Relaxed point defects in Mg6SeS5 (C2/m)

Each is one defect in a periodic cell, named by the atoms that it adds and removes. Nearby atoms may have rearranged, and its site needn't be the most stable one. Unless it was free, the lattice is the bulk crystal's, which may come from another functional.

One S vacancy (Mg48S39Se8, charge +2), relaxed in r2SCAN:
95
Lattice="4.2883 0 -12.1199 -12.8605 0 -0.0035 -6.4303 11.1385 -0.0018" pbc="T T T"
S 1.124 1.886 -12.119
Se -5.441 5.516 -12.119
Mg -1.072 1.893 -10.581
Mg -4.253 3.668 -10.585
Mg -1.136 5.576 -10.577
Mg -10.693 7.469 -10.593
Mg -4.247 7.481 -10.586
Mg -13.903 9.223 -10.589
Mg -7.468 9.261 -10.584
Mg -10.746 11.115 -10.577
Mg -4.34 11.135 -10.58
Mg -7.352 1.707 -10.424
Mg -10.917 3.656 -10.422
Mg -7.448 5.763 -10.406
S -9.62 1.895 -9.154
S 0.004 0.027 -9.086
S -3.235 1.849 -9.09
S -6.469 3.708 -9.149
S -9.629 5.523 -9.145
S -3.234 5.577 -9.095
S -12.852 7.401 -9.097
S -6.391 7.491 -9.055
S -9.628 9.257 -9.095
S -3.198 9.303 -9.095
S -12.82 11.071 -9.056
S -0.073 3.711 -9.04
Mg -5.369 1.893 -7.577
Mg 1.021 1.902 -7.563
Mg -8.596 3.664 -7.59
Mg -2.206 3.665 -7.568
Mg -11.748 5.571 -7.584
Mg -5.287 5.593 -7.58
Mg -8.59 7.485 -7.568
Mg -2.17 7.474 -7.589
Mg -11.8 9.201 -7.574
Mg -5.369 9.275 -7.567
Mg -14.941 11.123 -7.585
Mg -8.525 11.132 -7.594
Se -10.716 0.031 -6.064
S -7.487 1.851 -6.086
S -10.716 3.718 -6.064
S -4.286 3.721 -6.062
Se -7.489 5.569 -6.082
S -10.716 7.395 -6.064
S -4.286 7.443 -6.062
S -13.932 9.285 -6.067
S -7.501 9.285 -6.06
Se -10.716 11.123 -6.064
S -1.086 1.85 -6.038
Se -1.084 5.57 -6.042
Mg -9.594 1.902 -4.56
Mg -6.366 3.665 -4.556
Mg -12.842 7.485 -4.559
Mg -9.634 9.201 -4.554
Mg -16.064 9.275 -4.56
Mg -3.204 1.893 -4.547
Mg -12.836 3.663 -4.538
Mg -9.685 5.572 -4.544
Mg -3.286 5.593 -4.543
Mg -6.402 7.474 -4.535
Mg -12.908 11.133 -4.533
Mg -6.491 11.123 -4.543
S -8.499 3.711 -3.085
S -15.042 7.491 -3.072
S -8.613 11.071 -3.072
S -8.576 0.027 -3.038
S -5.338 1.849 -3.034
S -11.813 1.895 -2.973
S -2.103 3.708 -2.974
S -11.804 5.523 -2.982
S -5.338 5.577 -3.028
S -8.58 7.401 -3.03
S -11.806 9.258 -3.032
S -5.375 9.302 -3.029
Mg -1.22 1.707 -1.7
Mg -10.515 3.656 -1.705
Mg -13.985 5.764 -1.722
Mg -10.686 11.115 -1.551
Mg -7.501 1.893 -1.542
Mg -4.319 3.668 -1.539
Mg -7.437 5.576 -1.547
Mg -10.74 7.469 -1.535
Mg -4.326 7.481 -1.538
Mg -7.53 9.223 -1.538
Mg -13.965 9.261 -1.543
Mg -17.093 11.134 -1.548
Se -12.86 0.095 -0.004
S -9.697 1.886 -0.004
S -6.43 3.723 -0.002
Se -15.992 5.516 -0.008
S -12.86 7.347 -0.004
S -6.43 7.42 -0.002
S -16.081 9.281 -0.005
S -9.641 9.281 -0.002
Se -12.861 11.136 -0.004

One Se vacancy (Mg48S40Se7, charge +2), relaxed in r2SCAN:
95
Lattice="4.2883 0 -12.1199 -12.8605 0 -0.0035 -6.4303 11.1385 -0.0018" pbc="T T T"
S 1.147 1.807 -12.117
S -5.283 9.332 -12.119
Mg -4.336 0 -10.578
Mg -1.066 1.906 -10.576
Mg -10.691 3.667 -10.587
Mg -4.246 3.69 -10.578
Mg -7.547 5.588 -10.573
Mg -1.117 5.551 -10.571
Mg -10.677 7.449 -10.58
Mg -4.261 7.472 -10.585
Mg -7.497 9.233 -10.579
Mg 1.918 0 -10.453
Mg -7.383 2.054 -10.474
Mg -13.814 9.085 -10.476
S -6.487 0 -9.186
S -9.612 1.805 -9.171
S -3.181 9.334 -9.169
S -3.238 1.864 -9.091
S 0.007 3.689 -9.09
S -6.395 3.773 -9.061
S -9.631 5.54 -9.092
S -3.201 5.598 -9.09
S -12.826 7.365 -9.063
S -6.424 7.45 -9.092
S -9.668 9.274 -9.092
S -0.062 0 -9.044
Mg -8.512 0 -7.601
Mg -2.122 0 -7.575
Mg -5.37 1.93 -7.581
Mg 1.018 1.898 -7.569
Mg -8.59 3.668 -7.586
Mg -2.172 3.674 -7.585
Mg -11.723 5.538 -7.58
Mg -5.293 5.601 -7.579
Mg -8.602 7.465 -7.586
Mg -2.16 7.471 -7.584
Mg -11.801 9.209 -7.582
Mg -5.412 9.241 -7.57
Se -4.287 0 -6.063
Se 2.143 0 -6.061
S -7.486 1.853 -6.092
S -10.717 3.679 -6.065
S -4.287 3.734 -6.063
Se -7.502 5.569 -6.064
Se -1.072 5.569 -6.063
S -10.717 7.405 -6.065
S -4.287 7.459 -6.063
S -13.916 9.286 -6.093
S -1.088 1.853 -6.034
S -7.518 9.286 -6.037
Mg -6.452 0 -4.551
Mg -9.592 1.898 -4.557
Mg -16.023 9.241 -4.559
Mg -0.062 0 -4.525
Mg -3.203 1.93 -4.545
Mg -12.844 3.668 -4.544
Mg -6.402 3.674 -4.542
Mg -9.711 5.538 -4.549
Mg -3.281 5.601 -4.548
Mg -12.832 7.464 -4.544
Mg -6.414 7.471 -4.542
Mg -9.633 9.209 -4.547
S -8.511 0 -3.082
S -2.179 3.773 -3.065
S -8.609 7.365 -3.066
S -11.823 1.805 -2.959
S -5.337 1.864 -3.036
S -8.58 3.69 -3.036
S -11.802 5.54 -3.037
S -5.372 5.599 -3.035
S -15.011 7.45 -3.038
S -11.767 9.274 -3.038
S -5.393 9.334 -2.957
S -2.087 0 -2.94
Mg -10.492 0 -1.673
Mg -1.19 2.054 -1.652
Mg -7.621 9.085 -1.654
Mg -13.888 5.588 -1.557
Mg -7.457 5.551 -1.555
Mg -13.938 9.233 -1.551
Mg -4.238 0 -1.549
Mg -7.508 1.906 -1.55
Mg -10.743 3.667 -1.543
Mg -4.328 3.69 -1.548
Mg -10.758 7.449 -1.55
Mg -4.313 7.472 -1.541
Se -6.431 0.001 -0.003
S -9.721 1.807 -0.01
S -12.861 3.621 -0.005
S -6.431 3.716 -0.003
Se -9.646 5.569 -0.004
Se -3.216 5.569 -0.002
S -12.861 7.423 -0.005
S -6.431 7.517 -0.003
S -16.152 9.332 -0.011

One Mg vacancy (Mg47S40Se8, charge -2), relaxed in r2SCAN:
95
Lattice="4.2883 0 -12.1199 -12.8605 0 -0.0035 -6.4303 11.1385 -0.0018" pbc="T T T"
Se -2.143 0.003 -12.119
S -2.151 3.718 -12.109
S -2.143 7.421 -12.12
S -11.788 9.275 -12.114
S -5.354 9.302 -12.117
Mg -4.339 0.012 -10.569
Mg 2.104 0.021 -10.562
Mg -1.035 1.898 -10.577
Mg -4.271 3.667 -10.58
Mg -1.116 5.574 -10.567
Mg -10.684 7.465 -10.581
Mg -4.259 7.468 -10.58
Mg -13.914 9.24 -10.577
Mg -7.48 9.24 -10.581
Mg -7.51 1.94 -10.513
Mg -10.634 3.685 -10.511
Mg -7.563 5.523 -10.505
S -6.326 3.714 -9.155
S -9.689 5.668 -9.157
S -9.687 1.786 -9.147
S -3.196 1.852 -9.087
S -0.002 3.714 -9.088
S -3.203 5.579 -9.083
S -12.874 7.436 -9.088
S -6.424 7.435 -9.097
S -9.645 9.3 -9.086
S -3.216 9.27 -9.084
S -12.86 11.136 -9.089
S -6.437 11.132 -9.088
Mg -2.088 0.004 -7.602
Mg -8.526 0.104 -7.594
Mg -5.464 1.944 -7.576
Mg 1.136 1.95 -7.586
Mg -2.167 3.664 -7.589
Mg -11.658 5.521 -7.587
Mg -5.367 5.527 -7.607
Mg -8.605 7.401 -7.601
Mg -2.17 7.473 -7.591
Mg -11.821 9.238 -7.592
Mg -5.385 9.236 -7.593
S -1.08 1.844 -6.064
S -4.275 3.715 -6.055
Se -1.079 5.577 -6.067
S -10.725 7.433 -6.059
S -4.279 7.424 -6.066
S -13.935 9.271 -6.067
S -7.502 9.299 -6.07
Se -10.706 11.137 -6.07
Se -4.293 11.128 -6.054
S -7.458 1.777 -5.987
S -10.801 3.718 -5.992
Se -7.49 5.596 -6.042
Mg -9.592 1.953 -4.614
Mg -6.451 3.659 -4.595
Mg -9.686 5.528 -4.588
Mg -6.426 7.438 -4.566
Mg -6.489 0.006 -4.534
Mg -0.054 0.006 -4.528
Mg -3.19 1.902 -4.538
Mg -12.824 3.666 -4.542
Mg -3.273 5.571 -4.533
Mg -12.834 7.468 -4.539
Mg -16.043 9.233 -4.542
Mg -9.611 9.235 -4.545
S -2.143 0.002 -3.032
S -11.793 1.845 -3.016
S -5.353 1.867 -3.021
S -8.578 3.711 -3.017
S -2.132 3.713 -3.035
S -11.786 5.585 -3.02
S -5.354 5.56 -3.022
S -15.006 7.423 -3.034
S -8.585 7.437 -3.021
S -11.789 9.295 -3.039
S -5.365 9.26 -3.044
S -15.013 11.123 -3.019
Mg -4.232 0.02 -1.536
Mg -7.537 1.897 -1.535
Mg -1.093 1.903 -1.52
Mg -10.743 3.664 -1.528
Mg -4.316 3.667 -1.53
Mg -13.871 5.576 -1.53
Mg -7.456 5.57 -1.545
Mg -10.745 7.477 -1.535
Mg -4.317 7.459 -1.531
Mg -13.96 9.236 -1.532
Mg -7.528 9.238 -1.532
Mg -17.097 11.136 -1.547
S -9.647 1.837 -0.012
S -3.219 1.867 -0.009
S -12.859 3.72 -0.006
Se -9.649 5.586 -0.011
Se -3.221 5.557 -0.008
S -12.849 7.437 -0.015
Se -19.277 11.132 -0.012
